Relaxed point defects in CoNiBeSi (P4/nmm)

Each is one defect in a periodic cell, named by the atoms that it adds and removes. Nearby atoms may have rearranged, and its site needn't be the most stable one. Unless it was free, the lattice is the bulk crystal's, which may come from another functional.

One interstitial H atom (Be8Co8HNi8Si8, net moment 6.4 μB), relaxed in r2SCAN with the lattice free:
33
Lattice="0.0055 0.0057 -10.5752 -3.8557 -3.8554 -15.8594 -3.8319 3.8152 15.8629" pbc="T T T"
H -3.735 -3.728 -25.651
Co -4.792 -2.87 -21.172
Be -2.872 -2.865 -19.889
Ni -4.79 -2.874 -18.527
Si -2.85 -2.843 -17.197
Co -4.786 -2.876 -15.883
Be -2.725 -2.718 -14.553
Ni -4.807 -2.891 -13.247
Ni -6.708 -0.962 -13.239
Ni -2.858 -0.924 -13.237
Si -2.879 -2.872 -11.891
Be -4.792 -0.975 -11.88
Be -0.957 -0.95 -11.899
Co -6.71 -0.958 -10.595
Co -2.873 -0.948 -10.609
Si -1.061 -1.053 -9.268
Si -4.792 -0.952 -9.322
Ni -6.725 -0.978 -7.959
Ni -2.917 -0.931 -7.946
Be -4.809 -0.964 -6.593
Be -0.948 -0.941 -6.609
Co -6.709 -0.969 -5.309
Co -2.866 -0.938 -5.323
Co -4.782 0.955 -5.322
Si -4.786 -0.964 -4.035
Si -0.942 -0.935 -4.039
Be -2.857 0.971 -4.034
Ni -4.764 0.911 -2.658
Si -2.852 0.979 -1.304
Co -4.772 0.963 -0.036
Be -2.862 0.971 1.253
Ni -4.763 0.964 2.626
Si -2.854 0.976 3.984
